Relaxed structures from a DFT study of Al3Sc (Pm-3m); L12 structure, in tension along [110]

They can include metastable forms, forms that only their symmetry keeps from distorting, and reference structures, such as a clean host or a free molecule. Many lattices were held, and may come from another functional.

The crystal (Al3Sc), relaxed in r2SCAN with its tensile strain held at 1% and its other strains free:
{"group": "Cmmm", "cell": {"a": 5.766, "b": 5.832, "c": 4.076}, "sites": [["Al", "2b", 0, 0.5, 0], ["Al", "4f", 0.25, 0.25, 0.5], ["Sc", "2a", 0, 0, 0]]}

The crystal (Al3Sc), relaxed in r2SCAN with its tensile strain held at 2.5% and its other strains free:
{"group": "Cmmm", "cell": {"a": 5.753, "b": 5.918, "c": 4.066}, "sites": [["Al", "2b", 0, 0.5, 0], ["Al", "4f", 0.25, 0.25, 0.5], ["Sc", "2a", 0, 0, 0]]}

The crystal (Al3Sc), relaxed in r2SCAN with its tensile strain held at 5% and its other strains free:
{"group": "Cmmm", "cell": {"a": 5.729, "b": 6.063, "c": 4.045}, "sites": [["Al", "2b", 0, 0.5, 0], ["Al", "4f", 0.25, 0.25, 0.5], ["Sc", "2a", 0, 0, 0]]}

The crystal (Al3Sc), relaxed in r2SCAN with its tensile strain held at 7.5% and its other strains free:
{"group": "Cmmm", "cell": {"a": 5.707, "b": 6.207, "c": 4.016}, "sites": [["Al", "2b", 0, 0.5, 0], ["Al", "4f", 0.25, 0.25, 0.5], ["Sc", "2a", 0, 0, 0]]}

The crystal (Al3Sc), relaxed in r2SCAN with its tensile strain held at 10% and its other strains free:
{"group": "Cmmm", "cell": {"a": 5.689, "b": 6.351, "c": 3.975}, "sites": [["Al", "2b", 0, 0.5, 0], ["Al", "4f", 0.25, 0.25, 0.5], ["Sc", "2a", 0, 0, 0]]}

The crystal (Al3Sc), relaxed in r2SCAN with its tensile strain held at 12.5% and its other strains free:
{"group": "Cmmm", "cell": {"a": 5.674, "b": 6.496, "c": 3.94}, "sites": [["Al", "2b", 0, 0.5, 0], ["Al", "4f", 0.25, 0.25, 0.5], ["Sc", "2a", 0, 0, 0]]}

The crystal (Al3Sc), relaxed in r2SCAN with its tensile strain held at 15% and its other strains free:
{"group": "Cmmm", "cell": {"a": 5.66, "b": 6.64, "c": 3.902}, "sites": [["Al", "2b", 0, 0.5, 0], ["Al", "4f", 0.25, 0.25, 0.5], ["Sc", "2a", 0, 0, 0]]}

The crystal (Al3Sc), relaxed in r2SCAN with its tensile strain held at 20% and its other strains free:
{"group": "Cmmm", "cell": {"a": 5.637, "b": 6.929, "c": 3.813}, "sites": [["Al", "2b", 0, 0.5, 0], ["Al", "4f", 0.25, 0.25, 0.5], ["Sc", "2a", 0, 0, 0]]}

The crystal (Al3Sc), relaxed in r2SCAN with its tensile strain held at 22.5% and its other strains free:
{"group": "Cmmm", "cell": {"a": 5.706, "b": 7.073, "c": 3.605}, "sites": [["Al", "2b", 0, 0.5, 0], ["Al", "4f", 0.25, 0.25, 0.5], ["Sc", "2a", 0, 0, 0]]}

The crystal (Al3Sc), relaxed in r2SCAN with its tensile strain held at 17.5% and its other strains free:
{"group": "Cmmm", "cell": {"a": 5.647, "b": 6.784, "c": 3.863}, "sites": [["Al", "2b", 0, 0.5, 0], ["Al", "4f", 0.25, 0.25, 0.5], ["Sc", "2a", 0, 0, 0]]}

The crystal (Al3Sc), relaxed in PBEsol with its tensile strain held at 1% and its other strains free:
{"group": "Cmmm", "cell": {"a": 5.751, "b": 5.817, "c": 4.066}, "sites": [["Al", "2b", 0, 0.5, 0], ["Al", "4f", 0.25, 0.25, 0.5], ["Sc", "2a", 0, 0, 0]]}

The crystal (Al3Sc), relaxed in PBEsol with its tensile strain held at 2.5% and its other strains free:
{"group": "Cmmm", "cell": {"a": 5.739, "b": 5.904, "c": 4.055}, "sites": [["Al", "2b", 0, 0.5, 0], ["Al", "4f", 0.25, 0.25, 0.5], ["Sc", "2a", 0, 0, 0]]}

The crystal (Al3Sc), relaxed in PBEsol with its tensile strain held at 5% and its other strains free:
{"group": "Cmmm", "cell": {"a": 5.713, "b": 6.048, "c": 4.034}, "sites": [["Al", "2b", 0, 0.5, 0], ["Al", "4f", 0.25, 0.25, 0.5], ["Sc", "2a", 0, 0, 0]]}

The crystal (Al3Sc), relaxed in PBEsol with its tensile strain held at 7.5% and its other strains free:
{"group": "Cmmm", "cell": {"a": 5.692, "b": 6.192, "c": 4.004}, "sites": [["Al", "2b", 0, 0.5, 0], ["Al", "4f", 0.25, 0.25, 0.5], ["Sc", "2a", 0, 0, 0]]}

The crystal (Al3Sc), relaxed in PBEsol with its tensile strain held at 10% and its other strains free:
{"group": "Cmmm", "cell": {"a": 5.674, "b": 6.335, "c": 3.964}, "sites": [["Al", "2b", 0, 0.5, 0], ["Al", "4f", 0.25, 0.25, 0.5], ["Sc", "2a", 0, 0, 0]]}

The crystal (Al3Sc), relaxed in PBEsol with its tensile strain held at 12.5% and its other strains free:
{"group": "Cmmm", "cell": {"a": 5.66, "b": 6.479, "c": 3.927}, "sites": [["Al", "2b", 0, 0.5, 0], ["Al", "4f", 0.25, 0.25, 0.5], ["Sc", "2a", 0, 0, 0]]}

The crystal (Al3Sc), relaxed in PBEsol with its tensile strain held at 15% and its other strains free:
{"group": "Cmmm", "cell": {"a": 5.646, "b": 6.623, "c": 3.888}, "sites": [["Al", "2b", 0, 0.5, 0], ["Al", "4f", 0.25, 0.25, 0.5], ["Sc", "2a", 0, 0, 0]]}

The crystal (Al3Sc), relaxed in PBEsol with its tensile strain held at 20% and its other strains free:
{"group": "Cmmm", "cell": {"a": 5.632, "b": 6.911, "c": 3.78}, "sites": [["Al", "2b", 0, 0.5, 0], ["Al", "4f", 0.25, 0.25, 0.5], ["Sc", "2a", 0, 0, 0]]}

The crystal (Al3Sc), relaxed in PBEsol with its tensile strain held at 18.75% and its other strains free:
{"group": "Cmmm", "cell": {"a": 5.628, "b": 6.839, "c": 3.822}, "sites": [["Al", "2b", 0, 0.5, 0], ["Al", "4f", 0.25, 0.25, 0.5], ["Sc", "2a", 0, 0, 0]]}

The crystal (Al3Sc), relaxed in PBEsol with its tensile strain held at 17.5% and its other strains free:
{"group": "Cmmm", "cell": {"a": 5.633, "b": 6.767, "c": 3.847}, "sites": [["Al", "2b", 0, 0.5, 0], ["Al", "4f", 0.25, 0.25, 0.5], ["Sc", "2a", 0, 0, 0]]}

The crystal (Al3Sc), relaxed in RPBE with its tensile strain held at 1% and its other strains free:
{"group": "Cmmm", "cell": {"a": 5.84, "b": 5.907, "c": 4.129}, "sites": [["Al", "2b", 0, 0.5, 0], ["Al", "4f", 0.25, 0.25, 0.5], ["Sc", "2a", 0, 0, 0]]}

The crystal (Al3Sc), relaxed in RPBE with its tensile strain held at 2.5% and its other strains free:
{"group": "Cmmm", "cell": {"a": 5.824, "b": 5.995, "c": 4.119}, "sites": [["Al", "2b", 0, 0.5, 0], ["Al", "4f", 0.25, 0.25, 0.5], ["Sc", "2a", 0, 0, 0]]}

The crystal (Al3Sc), relaxed in RPBE with its tensile strain held at 5% and its other strains free:
{"group": "Cmmm", "cell": {"a": 5.795, "b": 6.141, "c": 4.099}, "sites": [["Al", "2b", 0, 0.5, 0], ["Al", "4f", 0.25, 0.25, 0.5], ["Sc", "2a", 0, 0, 0]]}

The crystal (Al3Sc), relaxed in RPBE with its tensile strain held at 7.5% and its other strains free:
{"group": "Cmmm", "cell": {"a": 5.771, "b": 6.287, "c": 4.066}, "sites": [["Al", "2b", 0, 0.5, 0], ["Al", "4f", 0.25, 0.25, 0.5], ["Sc", "2a", 0, 0, 0]]}

The crystal (Al3Sc), relaxed in RPBE with its tensile strain held at 10% and its other strains free:
{"group": "Cmmm", "cell": {"a": 5.752, "b": 6.434, "c": 4.028}, "sites": [["Al", "2b", 0, 0.5, 0], ["Al", "4f", 0.25, 0.25, 0.5], ["Sc", "2a", 0, 0, 0]]}

The crystal (Al3Sc), relaxed in RPBE with its tensile strain held at 12.5% and its other strains free:
{"group": "Cmmm", "cell": {"a": 5.736, "b": 6.58, "c": 3.992}, "sites": [["Al", "2b", 0, 0.5, 0], ["Al", "4f", 0.25, 0.25, 0.5], ["Sc", "2a", 0, 0, 0]]}

The crystal (Al3Sc), relaxed in RPBE with its tensile strain held at 15% and its other strains free:
{"group": "Cmmm", "cell": {"a": 5.721, "b": 6.726, "c": 3.955}, "sites": [["Al", "2b", 0, 0.5, 0], ["Al", "4f", 0.25, 0.25, 0.5], ["Sc", "2a", 0, 0, 0]]}

The crystal (Al3Sc), relaxed in RPBE with its tensile strain held at 20% and its other strains free:
{"group": "Cmmm", "cell": {"a": 5.697, "b": 7.019, "c": 3.866}, "sites": [["Al", "2b", 0, 0.5, 0], ["Al", "4f", 0.25, 0.25, 0.5], ["Sc", "2a", 0, 0, 0]]}

The crystal (Al3Sc), relaxed in RPBE with its tensile strain held at 22.5% and its other strains free:
{"group": "Cmmm", "cell": {"a": 5.765, "b": 7.165, "c": 3.674}, "sites": [["Al", "2b", 0, 0.5, 0], ["Al", "4f", 0.25, 0.25, 0.5], ["Sc", "2a", 0, 0, 0]]}

The crystal (Al3Sc), relaxed in RPBE with its tensile strain held at 17.5% and its other strains free:
{"group": "Cmmm", "cell": {"a": 5.707, "b": 6.872, "c": 3.915}, "sites": [["Al", "2b", 0, 0.5, 0], ["Al", "4f", 0.25, 0.25, 0.5], ["Sc", "2a", 0, 0, 0]]}
